Relaxed structures from a DFT study of these cases:
- HfCl4 adsorbed on a full inhibitor layer of aniline (bound by aniline → C6H6N* + ½ H2; 2.0 per nm²), less one molecule per cell, on bare Co(0001)
- the reaction HfCl4 → HfCl3* + Cl* at a full inhibitor layer of aniline (bound by aniline → C6H6N* + ½ H2; 2.0 per nm²), less one molecule per cell, on bare Co(0001)
- HfCl4 adsorbed on a full inhibitor layer of aniline (bound by aniline → C6H6N* + ½ H2; 2.0 per nm²) on bare Co(0001)
- the reaction [C6H5N]H* + HfCl4 → [C6H5N]HfCl3* + HCl at a full inhibitor layer of aniline (bound by aniline → C6H6N* + ½ H2; 2.0 per nm²) on bare Co(0001)

They can include metastable forms and reference structures, such as a clean host or a free molecule. Learned potentials proposed many of the starting structures, and made any amorphous part.

A slab (C18Cl4Co112H18HfN3, net moment 199.1 μB), relaxed in r2SCAN+rVV10 with the first 56 atoms held:
156
Lattice="13.0347 0 0 -6.5174 11.2884 0 0 0 25" pbc="T T F"
Co 3.724 0.537 6
Co 10.242 0.537 6
Co -0.466 1.344 6
Co 6.052 1.344 6
Co 1.862 2.15 6
Co 8.38 2.15 6
Co 4.19 2.957 6
Co 10.707 2.957 6
Co 0 3.763 6
Co 6.517 3.763 6
Co 2.328 4.569 6
Co 8.845 4.569 6
Co -1.862 5.375 6
Co 4.655 5.375 6
Co 0.465 6.182 6
Co 6.983 6.182 6
Co -3.724 6.988 6
Co 2.793 6.988 6
Co -1.397 7.794 6
Co 5.121 7.794 6
Co 0.931 8.601 6
Co 7.448 8.601 6
Co -3.259 9.407 6
Co 3.259 9.407 6
Co -0.931 10.213 6
Co 5.586 10.213 6
Co -5.121 11.02 6
Co 1.397 11.02 6
Co 5.121 0.269 8.001
Co 11.638 0.269 8.001
Co 0.931 1.075 8.001
Co 7.448 1.075 8.001
Co 3.259 1.881 8.001
Co 9.776 1.881 8.001
Co -0.931 2.688 8.001
Co 5.586 2.688 8.001
Co 1.397 3.494 8.001
Co 7.914 3.494 8.001
Co 3.724 4.3 8.001
Co 10.242 4.3 8.001
Co -0.465 5.107 8.001
Co 6.052 5.107 8.001
Co 1.862 5.913 8.001
Co 8.38 5.913 8.001
Co -2.328 6.719 8.001
Co 4.19 6.719 8.001
Co 0 7.526 8.001
Co 6.517 7.526 8.001
Co -4.19 8.332 8.001
Co 2.328 8.332 8.001
Co -1.862 9.138 8.001
Co 4.655 9.138 8.001
Co 0.466 9.945 8.001
Co 6.983 9.945 8.001
Co -3.724 10.751 8.001
Co 2.793 10.751 8.001
Co 3.71 0.526 10.04
Co 0.012 3.755 10.018
Co 8.872 4.569 10.045
Co -1.866 5.362 10.028
Co 0.475 6.203 10.023
Co 6.995 6.194 10.04
Co -3.712 7.011 10.023
Co -1.368 7.801 10.033
Co 3.274 9.399 10.042
Co -0.91 10.228 10.044
Co 5.587 10.208 10.037
Co 1.366 11.023 10.046
Co 10.236 0.562 10.059
Co -0.45 1.333 10.064
Co 6.041 1.396 10.091
Co 1.862 2.149 10.059
Co 8.401 2.14 10.069
Co 4.21 2.975 10.092
Co 10.683 2.97 10.095
Co 6.519 3.762 10.073
Co 2.349 4.565 10.053
Co 4.645 5.398 10.078
Co 2.826 7.011 10.088
Co 5.136 7.777 10.116
Co 0.928 8.606 10.123
Co 7.456 8.606 10.061
Co -3.256 9.425 10.078
Co -5.097 11.047 10.088
Co 5.113 0.266 11.922
Co 3.272 1.863 11.94
Co -0.952 2.669 11.944
Co 7.959 3.565 11.947
Co -0.459 5.068 11.884
Co 6.051 5.165 11.932
Co 1.847 5.907 11.91
Co 8.411 5.915 11.918
Co -2.32 6.732 11.896
Co -1.834 9.12 11.94
Co 7.012 9.958 11.917
Co 2.745 10.747 11.9
Co 11.638 0.237 11.953
Co 7.399 1.112 12.003
Co 1.383 3.515 11.963
Co -4.17 8.313 11.989
Co 2.32 8.377 12.031
Co 4.681 9.149 12.015
Co 0.905 1.099 12.107
Co 9.818 1.837 12.112
Co 3.747 4.342 12.071
Co 10.311 4.381 12.115
Co -0.032 7.423 12.086
Co 6.566 7.52 12.06
Co 0.425 9.959 12.108
Co -3.694 10.713 12.133
Co 4.177 6.743 12.2
Co 5.655 2.765 12.261
N 4.171 3.31 13.687
N 6.871 1.969 13.751
C 3.884 0.834 13.944
C 3.365 2.178 13.91
C 1.933 2.325 13.873
C 8.126 2.581 13.912
C 8.212 4.008 13.971
C 0.825 6.891 14.009
C 2.085 7.61 14.043
H 4.947 0.7 14.133
C 1.069 1.216 14.146
C 9.314 1.79 14.128
H 1.554 3.341 14.057
C 10.681 3.865 14.146
C 9.502 4.646 14.09
C -0.409 7.601 14.096
C -0.402 9.037 14.076
C 2.065 9.025 14.115
Cl 5.131 10.207 14.136
C 10.572 2.428 14.156
N 3.291 6.901 14.189
C 0.822 9.745 14.158
C -3.492 10.999 14.186
C -4.89 11.197 14.194
H 7.336 4.547 14.308
H 0.841 5.849 14.319
Cl 7.75 7.804 14.338
H 9.525 5.672 14.44
H -1.299 7.09 14.449
H -1.312 9.542 14.377
H 9.217 0.768 14.477
H 6.639 1.346 14.521
H 11.417 1.848 14.501
H 4.78 3.583 14.455
H -1.434 4.31 14.508
H 3.122 5.936 14.469
H 2.937 9.533 14.497
H -5.507 10.385 14.539
H 0.101 1.383 14.593
Hf 5.247 7.599 14.648
H -3.106 10.084 14.613
H 0.831 10.739 14.585
Cl 5.631 5.471 15.683
Cl 4.69 8.523 16.777

A slab (C18Cl4Co112H18HfN3, net moment 199.2 μB), relaxed in r2SCAN+rVV10 with the first 56 atoms held:
156
Lattice="13.0347 0 0 -6.5174 11.2884 0 0 0 25" pbc="T T F"
Co 3.724 0.537 6
Co 10.242 0.537 6
Co -0.466 1.344 6
Co 6.052 1.344 6
Co 1.862 2.15 6
Co 8.38 2.15 6
Co 4.19 2.957 6
Co 10.707 2.957 6
Co 0 3.763 6
Co 6.517 3.763 6
Co 2.328 4.569 6
Co 8.845 4.569 6
Co -1.862 5.375 6
Co 4.655 5.375 6
Co 0.465 6.182 6
Co 6.983 6.182 6
Co -3.724 6.988 6
Co 2.793 6.988 6
Co -1.397 7.794 6
Co 5.121 7.794 6
Co 0.931 8.601 6
Co 7.448 8.601 6
Co -3.259 9.407 6
Co 3.259 9.407 6
Co -0.931 10.213 6
Co 5.586 10.213 6
Co -5.121 11.02 6
Co 1.397 11.02 6
Co 5.121 0.269 8.001
Co 11.638 0.269 8.001
Co 0.931 1.075 8.001
Co 7.448 1.075 8.001
Co 3.259 1.881 8.001
Co 9.776 1.881 8.001
Co -0.931 2.688 8.001
Co 5.586 2.688 8.001
Co 1.397 3.494 8.001
Co 7.914 3.494 8.001
Co 3.724 4.3 8.001
Co 10.242 4.3 8.001
Co -0.465 5.107 8.001
Co 6.052 5.107 8.001
Co 1.862 5.913 8.001
Co 8.38 5.913 8.001
Co -2.328 6.719 8.001
Co 4.19 6.719 8.001
Co 0 7.526 8.001
Co 6.517 7.526 8.001
Co -4.19 8.332 8.001
Co 2.328 8.332 8.001
Co -1.862 9.138 8.001
Co 4.655 9.138 8.001
Co 0.466 9.945 8.001
Co 6.983 9.945 8.001
Co -3.724 10.751 8.001
Co 2.793 10.751 8.001
Co 0.011 3.753 10.014
Co 8.871 4.57 10.041
Co -1.87 5.36 10.027
Co 0.471 6.201 10.021
Co 6.99 6.195 10.041
Co -3.714 7.012 10.021
Co -1.373 7.8 10.033
Co 3.273 9.395 10.043
Co -0.914 10.224 10.044
Co 5.587 10.204 10.039
Co 1.368 11.016 10.047
Co 3.706 0.539 10.064
Co 10.237 0.56 10.057
Co -0.445 1.332 10.06
Co 6.045 1.385 10.079
Co 1.874 2.146 10.076
Co 8.401 2.139 10.065
Co 4.208 2.982 10.084
Co 10.68 2.967 10.093
Co 6.522 3.767 10.061
Co 2.347 4.563 10.062
Co 4.639 5.396 10.088
Co 2.82 7.01 10.088
Co 5.131 7.777 10.117
Co 0.924 8.603 10.122
Co 7.451 8.604 10.061
Co -3.259 9.433 10.08
Co -5.098 11.044 10.088
Co 11.638 0.235 11.945
Co 5.121 0.252 11.922
Co -0.965 2.67 11.939
Co 7.96 3.565 11.938
Co -0.47 5.067 11.881
Co 6.046 5.159 11.936
Co 1.834 5.908 11.91
Co 8.408 5.915 11.915
Co -2.327 6.726 11.896
Co -1.837 9.117 11.943
Co 7.016 9.957 11.92
Co 2.749 10.742 11.901
Co 7.409 1.106 12
Co 3.304 1.892 11.998
Co 1.359 3.506 11.965
Co -4.17 8.315 11.981
Co 2.313 8.374 12.032
Co 4.682 9.15 12.021
Co 0.899 1.102 12.103
Co 9.814 1.828 12.116
Co 5.676 2.73 12.142
Co 3.729 4.339 12.086
Co 10.303 4.372 12.118
Co -0.041 7.419 12.083
Co 6.561 7.518 12.058
Co 0.427 9.955 12.109
Co 4.17 6.74 12.191
Co -3.692 10.721 12.154
N 6.805 2.002 13.745
N 3.99 3.288 13.733
C 1.801 2.265 13.89
C 8.072 2.586 13.907
C 3.806 0.823 14.024
C 3.236 2.146 13.968
C 8.186 4.011 13.964
C 0.804 6.863 14.003
C 2.062 7.586 14.04
C 0.973 1.127 14.136
C 9.246 1.773 14.125
H 1.396 3.264 14.098
C 9.488 4.624 14.091
C -0.432 7.57 14.089
C -0.429 9.006 14.067
C 2.037 9 14.121
H 4.864 0.728 14.246
C 10.515 2.387 14.169
H 4.885 3.267 14.22
C 10.651 3.822 14.152
N 3.269 6.877 14.18
C 0.793 9.719 14.161
Cl 5.085 10.147 14.167
C -3.543 10.964 14.219
C -4.946 11.121 14.165
H 7.32 4.567 14.297
H 0.821 5.82 14.312
Cl 7.722 7.749 14.345
H 6.623 1.289 14.447
H 9.526 5.648 14.446
H 3.101 5.907 14.448
H -1.322 7.056 14.436
H -1.344 9.508 14.359
H 9.129 0.753 14.475
H 11.342 1.794 14.532
H -1.458 4.25 14.521
H 2.907 9.508 14.507
H -5.549 10.288 14.484
H -0.008 1.248 14.567
H -3.149 10.051 14.643
H 0.797 10.704 14.608
Hf 5.225 7.546 14.672
Cl 5.588 5.404 15.656
Cl 4.667 8.443 16.809

A slab (C18Co112H18N3, net moment 199.4 μB), relaxed in r2SCAN+rVV10 with the first 56 atoms held:
151
Lattice="13.0347 0 0 -6.5174 11.2884 0 0 0 22.5" pbc="T T F"
Co 3.724 0.537 6
Co 10.242 0.537 6
Co -0.466 1.344 6
Co 6.052 1.344 6
Co 1.862 2.15 6
Co 8.38 2.15 6
Co 4.19 2.957 6
Co 10.707 2.957 6
Co 0 3.763 6
Co 6.517 3.763 6
Co 2.328 4.569 6
Co 8.845 4.569 6
Co -1.862 5.375 6
Co 4.655 5.375 6
Co 0.465 6.182 6
Co 6.983 6.182 6
Co -3.724 6.988 6
Co 2.793 6.988 6
Co -1.397 7.794 6
Co 5.121 7.794 6
Co 0.931 8.601 6
Co 7.448 8.601 6
Co -3.259 9.407 6
Co 3.259 9.407 6
Co -0.931 10.213 6
Co 5.586 10.213 6
Co -5.121 11.02 6
Co 1.397 11.02 6
Co 5.121 0.269 8.001
Co 11.638 0.269 8.001
Co 0.931 1.075 8.001
Co 7.448 1.075 8.001
Co 3.259 1.881 8.001
Co 9.776 1.881 8.001
Co -0.931 2.688 8.001
Co 5.586 2.688 8.001
Co 1.397 3.494 8.001
Co 7.914 3.494 8.001
Co 3.724 4.3 8.001
Co 10.242 4.3 8.001
Co -0.465 5.107 8.001
Co 6.052 5.107 8.001
Co 1.862 5.913 8.001
Co 8.38 5.913 8.001
Co -2.328 6.719 8.001
Co 4.19 6.719 8.001
Co 0 7.526 8.001
Co 6.517 7.526 8.001
Co -4.19 8.332 8.001
Co 2.328 8.332 8.001
Co -1.862 9.138 8.001
Co 4.655 9.138 8.001
Co 0.466 9.945 8.001
Co 6.983 9.945 8.001
Co -3.724 10.751 8.001
Co 2.793 10.751 8.001
Co 10.259 0.553 10.036
Co 4.197 2.935 10.046
Co 4.667 5.389 10.043
Co 7.011 6.181 10.044
Co -3.739 7.001 10.045
Co -1.369 7.788 10.048
Co 5.118 7.797 10.026
Co 7.435 8.636 10.047
Co -3.257 9.414 10.006
Co 1.394 11.034 10.049
Co 3.734 0.525 10.081
Co 6.047 1.337 10.12
Co -0.449 1.36 10.054
Co 1.861 2.149 10.105
Co 8.381 2.136 10.053
Co 10.707 2.979 10.054
Co 0.037 3.784 10.056
Co 6.513 3.757 10.051
Co 2.331 4.572 10.052
Co 8.871 4.596 10.088
Co -1.857 5.365 10.052
Co 0.489 6.214 10.078
Co 2.792 7.016 10.085
Co 0.94 8.59 10.107
Co 3.236 9.402 10.054
Co -0.921 10.233 10.059
Co 5.594 10.221 10.051
Co -5.15 11.041 10.123
Co -0.9 2.72 11.918
Co 7.949 3.503 11.93
Co 3.791 4.275 11.925
Co -2.378 6.724 11.922
Co 6.497 7.526 11.914
Co -4.217 8.358 11.929
Co -1.881 9.136 11.904
Co 4.653 9.161 11.927
Co 2.798 10.788 11.931
Co 11.66 0.275 11.953
Co 3.325 1.859 12.012
Co 9.815 1.885 11.974
Co -0.48 5.125 11.954
Co 6.06 5.134 11.97
Co 1.913 5.921 12.005
Co 4.241 6.741 11.988
Co 0.465 9.968 11.987
Co -3.75 10.69 11.961
Co 5.123 0.233 12.15
Co 0.897 1.124 12.143
Co 7.426 1.075 12.084
Co 5.626 2.696 12.056
Co 1.422 3.503 12.081
Co 10.3 4.3 12.117
Co 8.363 5.958 12.099
Co -0.072 7.534 12.12
Co 6.932 9.887 12.149
Co 2.366 8.388 12.153
N 4.053 0.883 13.738
N 6.774 2.198 13.66
N 2.135 4.54 13.717
C 2.785 0.326 13.945
C 9.13 2.971 13.92
C 7.719 3.23 13.909
C 7.309 4.606 13.915
C 0.377 6.206 13.94
H 3.095 4.369 14.036
C 1.779 5.859 13.976
C 2.753 6.925 14.023
C -3.873 10.194 14.004
C 1.621 1.168 14.142
H 9.446 1.929 14.071
H 6.243 4.804 14.089
C 8.247 5.668 14.149
C -0.038 7.561 14.146
C 0.951 8.601 14.098
C -5.196 9.616 14.117
C 0.335 0.589 14.213
C 10.087 4.016 14.171
H -0.321 5.394 14.165
C 9.641 5.364 14.19
H 3.79 6.659 14.245
C 2.342 8.284 14.201
C 6.69 10.445 14.189
H 4.236 1.716 14.293
H -3.009 9.616 14.319
H 0.636 9.612 14.355
H 6.503 1.646 14.47
H 1.772 2.191 14.469
H -2.708 6.14 14.514
H -1.02 7.781 14.546
H 7.76 8.595 14.468
H -0.494 1.191 14.571
H -1.972 3.757 14.565
H 7.89 6.597 14.573
H 3.036 9.017 14.592
H 5.762 10.027 14.56

A slab (C18Co112H18N3, net moment 199 μB), relaxed in r2SCAN+rVV10 with the first 56 atoms held:
151
Lattice="13.0347 0 0 -6.5174 11.2884 0 0 0 22.5" pbc="T T F"
Co 3.724 0.537 6
Co 10.242 0.537 6
Co -0.466 1.344 6
Co 6.052 1.344 6
Co 1.862 2.15 6
Co 8.38 2.15 6
Co 4.19 2.957 6
Co 10.707 2.957 6
Co 0 3.763 6
Co 6.517 3.763 6
Co 2.328 4.569 6
Co 8.845 4.569 6
Co -1.862 5.375 6
Co 4.655 5.375 6
Co 0.465 6.182 6
Co 6.983 6.182 6
Co -3.724 6.988 6
Co 2.793 6.988 6
Co -1.397 7.794 6
Co 5.121 7.794 6
Co 0.931 8.601 6
Co 7.448 8.601 6
Co -3.259 9.407 6
Co 3.259 9.407 6
Co -0.931 10.213 6
Co 5.586 10.213 6
Co -5.121 11.02 6
Co 1.397 11.02 6
Co 5.121 0.269 8.001
Co 11.638 0.269 8.001
Co 0.931 1.075 8.001
Co 7.448 1.075 8.001
Co 3.259 1.881 8.001
Co 9.776 1.881 8.001
Co -0.931 2.688 8.001
Co 5.586 2.688 8.001
Co 1.397 3.494 8.001
Co 7.914 3.494 8.001
Co 3.724 4.3 8.001
Co 10.242 4.3 8.001
Co -0.465 5.107 8.001
Co 6.052 5.107 8.001
Co 1.862 5.913 8.001
Co 8.38 5.913 8.001
Co -2.328 6.719 8.001
Co 4.19 6.719 8.001
Co 0 7.526 8.001
Co 6.517 7.526 8.001
Co -4.19 8.332 8.001
Co 2.328 8.332 8.001
Co -1.862 9.138 8.001
Co 4.655 9.138 8.001
Co 0.466 9.945 8.001
Co 6.983 9.945 8.001
Co -3.724 10.751 8.001
Co 2.793 10.751 8.001
Co 6.501 3.75 10.036
Co 0.017 3.775 10.015
Co 2.329 4.589 10.031
Co -1.854 5.37 10.04
Co 7.015 6.17 10.042
Co -1.373 7.787 10.049
Co 5.11 7.779 10.048
Co -3.245 9.412 10.014
Co 3.252 9.421 10.007
Co 3.725 0.525 10.087
Co 10.25 0.564 10.065
Co 6.037 1.347 10.103
Co -0.452 1.356 10.063
Co 1.863 2.121 10.068
Co 8.401 2.136 10.063
Co 4.186 2.942 10.05
Co 10.704 2.969 10.064
Co 8.884 4.581 10.069
Co 4.666 5.396 10.061
Co 0.496 6.226 10.068
Co -3.732 6.996 10.053
Co 2.818 6.999 10.106
Co 0.911 8.612 10.115
Co 7.437 8.625 10.051
Co -0.908 10.239 10.073
Co 5.595 10.211 10.057
Co -5.153 11.03 10.13
Co 1.381 11.028 10.056
Co -0.907 2.724 11.934
Co 1.418 3.493 11.924
Co 7.908 3.548 11.899
Co 3.743 4.258 11.911
Co -0.404 5.118 11.912
Co -2.329 6.708 11.926
Co 6.488 7.505 11.924
Co -4.206 8.328 11.938
Co -1.843 9.121 11.906
Co 4.636 9.13 11.92
Co 2.776 10.793 11.928
Co 11.645 0.283 11.953
Co 7.418 1.131 12.034
Co 3.286 1.881 12.035
Co 6.063 5.124 11.961
Co 1.932 5.889 12.044
Co 2.351 8.405 11.963
Co -3.746 10.67 11.965
Co 5.089 0.266 12.114
Co 0.896 1.121 12.148
Co 9.788 1.954 12.106
Co 5.606 2.703 12.073
Co 10.337 4.347 12.084
Co 8.396 5.929 12.086
Co 6.925 9.873 12.147
Co 0.455 10.009 12.113
Co 4.225 6.678 12.16
Co -0.038 7.497 12.15
N 6.726 2.157 13.669
N 2.991 6.456 13.732
N 4.042 0.877 13.757
C 7.811 3.04 13.889
C 7.567 4.457 13.881
C 2.043 7.473 13.929
C 2.777 0.316 13.954
C 2.476 8.834 13.991
C -3.871 10.182 14.007
C 1.605 1.148 14.15
C 9.161 2.547 14.074
C 10.235 3.498 14.145
H 6.539 4.767 14.104
C 9.984 4.902 14.127
C 8.632 5.408 14.093
C 0.64 7.161 14.138
C -5.188 9.59 14.116
C 1.492 9.892 14.088
C 0.323 0.556 14.209
C -0.309 8.207 14.212
C 0.11 9.588 14.177
C 6.693 10.409 14.189
H 4.197 1.735 14.281
H 3.498 9.02 14.308
H -3.007 9.609 14.326
H 6.498 1.539 14.445
H 2.901 5.67 14.367
H 1.833 10.867 14.42
H 9.297 1.568 14.527
H 1.754 2.168 14.486
H 11.205 3.16 14.496
H -2.268 5.561 14.49
H 0.388 6.164 14.484
H 7.775 8.562 14.453
H -0.577 10.342 14.544
H -0.513 1.145 14.568
H 8.408 6.329 14.621
H -1.302 7.985 14.589
H 5.77 9.983 14.563

A slab (C18Co112H18N3, net moment 199 μB), relaxed in r2SCAN+rVV10 with the first 56 atoms held:
151
Lattice="13.0347 0 0 -6.5174 11.2884 0 0 0 22.5" pbc="T T F"
Co 3.724 0.537 6
Co 10.242 0.537 6
Co -0.466 1.344 6
Co 6.052 1.344 6
Co 1.862 2.15 6
Co 8.38 2.15 6
Co 4.19 2.957 6
Co 10.707 2.957 6
Co 0 3.763 6
Co 6.517 3.763 6
Co 2.328 4.569 6
Co 8.845 4.569 6
Co -1.862 5.375 6
Co 4.655 5.375 6
Co 0.465 6.182 6
Co 6.983 6.182 6
Co -3.724 6.988 6
Co 2.793 6.988 6
Co -1.397 7.794 6
Co 5.121 7.794 6
Co 0.931 8.601 6
Co 7.448 8.601 6
Co -3.259 9.407 6
Co 3.259 9.407 6
Co -0.931 10.213 6
Co 5.586 10.213 6
Co -5.121 11.02 6
Co 1.397 11.02 6
Co 5.121 0.269 8.001
Co 11.638 0.269 8.001
Co 0.931 1.075 8.001
Co 7.448 1.075 8.001
Co 3.259 1.881 8.001
Co 9.776 1.881 8.001
Co -0.931 2.688 8.001
Co 5.586 2.688 8.001
Co 1.397 3.494 8.001
Co 7.914 3.494 8.001
Co 3.724 4.3 8.001
Co 10.242 4.3 8.001
Co -0.465 5.107 8.001
Co 6.052 5.107 8.001
Co 1.862 5.913 8.001
Co 8.38 5.913 8.001
Co -2.328 6.719 8.001
Co 4.19 6.719 8.001
Co 0 7.526 8.001
Co 6.517 7.526 8.001
Co -4.19 8.332 8.001
Co 2.328 8.332 8.001
Co -1.862 9.138 8.001
Co 4.655 9.138 8.001
Co 0.466 9.945 8.001
Co 6.983 9.945 8.001
Co -3.724 10.751 8.001
Co 2.793 10.751 8.001
Co 10.254 0.547 10.049
Co 0.018 3.776 10.012
Co 6.512 3.758 10.05
Co 2.338 4.596 10.049
Co -1.856 5.367 10.049
Co 4.676 5.381 10.039
Co 7.014 6.183 10.049
Co -1.378 7.785 10.046
Co 5.116 7.795 10.02
Co 7.44 8.641 10.047
Co -3.241 9.422 10.014
Co 3.247 9.414 10.033
Co 3.739 0.53 10.092
Co 6.05 1.336 10.11
Co -0.447 1.356 10.054
Co 1.873 2.127 10.061
Co 8.383 2.14 10.051
Co 4.193 2.949 10.054
Co 10.706 2.976 10.056
Co 8.873 4.6 10.087
Co 0.498 6.214 10.084
Co -3.735 7.001 10.052
Co 2.784 6.999 10.09
Co 0.922 8.606 10.122
Co -0.905 10.232 10.077
Co 5.6 10.222 10.054
Co -5.143 11.039 10.131
Co 1.392 11.028 10.067
Co -0.903 2.717 11.92
Co 1.418 3.494 11.912
Co 7.948 3.517 11.922
Co 3.753 4.292 11.941
Co -0.442 5.098 11.921
Co -2.361 6.687 11.93
Co 6.509 7.536 11.918
Co -4.201 8.353 11.92
Co -1.852 9.11 11.915
Co 4.67 9.14 11.913
Co 11.664 0.273 11.957
Co 3.306 1.886 12.032
Co 9.816 1.885 11.973
Co 5.624 2.687 12.046
Co 6.065 5.128 11.97
Co 4.241 6.719 11.953
Co 2.396 8.369 12.024
Co -3.744 10.68 11.979
Co 2.79 10.774 11.957
Co 5.097 0.252 12.126
Co 0.902 1.144 12.137
Co 7.426 1.105 12.068
Co 10.294 4.297 12.112
Co 1.934 5.88 12.086
Co 8.363 5.971 12.118
Co -0.069 7.479 12.106
Co 0.465 9.968 12.079
Co 6.94 9.901 12.166
N 6.801 2.202 13.653
N 4.069 0.89 13.771
C 9.137 3.037 13.917
C 7.718 3.261 13.903
C 7.273 4.627 13.915
C 2.778 0.389 13.959
C 1.824 9.505 14.033
C -3.939 10.265 14.035
C 1.639 1.274 14.121
H 9.477 2.004 14.081
H 6.199 4.8 14.081
N 2.293 5.816 14.119
C 1.657 7.016 14.086
C 2.457 8.221 14.058
C 0.404 9.644 14.133
C 0.329 0.74 14.187
C 10.067 4.107 14.164
C 9.581 5.446 14.189
C 8.182 5.711 14.164
C 0.215 7.158 14.158
C -0.382 8.443 14.156
C -5.28 9.731 14.154
C 6.636 10.599 14.185
H 4.23 1.766 14.264
H 2.439 10.373 14.278
H 1.83 2.291 14.45
H 1.644 5.083 14.403
H 3.483 8.131 14.4
H -1.425 8.523 14.446
H -3.104 9.666 14.377
H -0.477 1.373 14.542
H 6.454 1.724 14.482
H -2.784 6.239 14.51
H -0.356 6.293 14.482
H 7.64 8.723 14.531
H -0.023 10.556 14.531
H -1.986 3.882 14.562
H 7.798 6.636 14.573
H 5.69 10.222 14.555

A slab (C18Cl3Co112H17HfN3, net moment 199.1 μB), relaxed in r2SCAN+rVV10 with the first 56 atoms held:
154
Lattice="13.0347 0 0 -6.5174 11.2884 0 0 0 25" pbc="T T F"
Co 3.724 0.537 6
Co 10.242 0.537 6
Co -0.466 1.344 6
Co 6.052 1.344 6
Co 1.862 2.15 6
Co 8.38 2.15 6
Co 4.19 2.957 6
Co 10.707 2.957 6
Co 0 3.763 6
Co 6.517 3.763 6
Co 2.328 4.569 6
Co 8.845 4.569 6
Co -1.862 5.375 6
Co 4.655 5.375 6
Co 0.465 6.182 6
Co 6.983 6.182 6
Co -3.724 6.988 6
Co 2.793 6.988 6
Co -1.397 7.794 6
Co 5.121 7.794 6
Co 0.931 8.601 6
Co 7.448 8.601 6
Co -3.259 9.407 6
Co 3.259 9.407 6
Co -0.931 10.213 6
Co 5.586 10.213 6
Co -5.121 11.02 6
Co 1.397 11.02 6
Co 5.121 0.269 8.001
Co 11.638 0.269 8.001
Co 0.931 1.075 8.001
Co 7.448 1.075 8.001
Co 3.259 1.881 8.001
Co 9.776 1.881 8.001
Co -0.931 2.688 8.001
Co 5.586 2.688 8.001
Co 1.397 3.494 8.001
Co 7.914 3.494 8.001
Co 3.724 4.3 8.001
Co 10.242 4.3 8.001
Co -0.465 5.107 8.001
Co 6.052 5.107 8.001
Co 1.862 5.913 8.001
Co 8.38 5.913 8.001
Co -2.328 6.719 8.001
Co 4.19 6.719 8.001
Co 0 7.526 8.001
Co 6.517 7.526 8.001
Co -4.19 8.332 8.001
Co 2.328 8.332 8.001
Co -1.862 9.138 8.001
Co 4.655 9.138 8.001
Co 0.466 9.945 8.001
Co 6.983 9.945 8.001
Co -3.724 10.751 8.001
Co 2.793 10.751 8.001
Co 4.192 2.925 10.041
Co 0.024 3.771 10.024
Co 6.494 3.751 10.046
Co 2.336 4.572 10.032
Co -1.851 5.375 10.033
Co 7.016 6.164 10.047
Co -1.381 7.793 10.042
Co -3.252 9.408 10.016
Co 3.244 9.409 10.03
Co 5.59 10.214 10.046
Co 1.382 11.034 10.046
Co 3.724 0.524 10.075
Co 10.241 0.557 10.07
Co 6.034 1.348 10.112
Co -0.455 1.356 10.062
Co 1.865 2.123 10.099
Co 8.396 2.139 10.061
Co 10.708 2.969 10.056
Co 8.888 4.582 10.062
Co 4.664 5.392 10.058
Co 0.493 6.223 10.064
Co -3.74 6.998 10.057
Co 2.805 6.989 10.076
Co 5.109 7.78 10.051
Co 0.915 8.62 10.124
Co 7.436 8.615 10.055
Co -0.911 10.238 10.073
Co -5.159 11.029 10.109
Co -0.897 2.721 11.938
Co 7.912 3.571 11.896
Co 3.771 4.253 11.945
Co -0.417 5.126 11.908
Co -2.344 6.713 11.919
Co 6.496 7.494 11.928
Co -1.857 9.127 11.914
Co 4.654 9.153 11.921
Co -3.761 10.69 11.943
Co 2.778 10.77 11.944
Co 11.641 0.287 11.952
Co 7.415 1.119 12.032
Co 1.43 3.505 11.978
Co 6.044 5.138 11.986
Co 1.887 5.861 12.008
Co -4.206 8.337 11.96
Co 2.347 8.371 12.01
Co 5.07 0.279 12.119
Co 0.894 1.103 12.14
Co 3.297 1.926 12.053
Co 9.793 1.952 12.079
Co 5.636 2.724 12.129
Co 10.349 4.349 12.06
Co 8.399 5.915 12.101
Co 4.207 6.724 12.094
Co -0.05 7.525 12.105
Co 6.921 9.872 12.111
Co 0.445 10.038 12.098
N 6.848 2.126 13.647
N 2.744 6.722 13.571
N 3.941 0.834 13.708
C 2.698 0.229 13.927
C 7.931 3.02 13.869
C 7.697 4.438 13.914
C 1.873 7.731 13.926
C 2.316 9.09 14.043
C -3.919 10.088 13.969
C 9.273 2.512 14.053
C 10.357 3.452 14.104
C 10.119 4.86 14.118
C 8.771 5.372 14.118
C 0.476 7.397 14.126
C -5.224 9.47 14.082
C 1.321 10.127 14.145
C 0.251 0.415 14.218
C 1.517 1.033 14.164
H 6.693 4.754 14.196
C -0.473 8.431 14.191
C -0.06 9.809 14.17
C 6.642 10.269 14.17
H 4.118 1.627 14.334
H -3.047 9.537 14.302
H -1.702 3.111 14.44
Hf 3.618 5.01 14.38
H 7.746 8.441 14.421
H 3.333 9.274 14.373
H 9.401 1.537 14.514
H 6.36 1.818 14.485
H 1.646 2.043 14.534
H -2.117 5.5 14.48
H 0.253 6.398 14.477
H -1.474 8.194 14.533
H 5.735 9.809 14.543
H -0.764 10.566 14.495
H 1.62 11.113 14.475
H 12.44 0.988 14.583
H 8.558 6.293 14.65
Cl 1.493 4.423 15.389
Cl 5.238 6.544 15.376
Cl 4.637 3.245 15.774
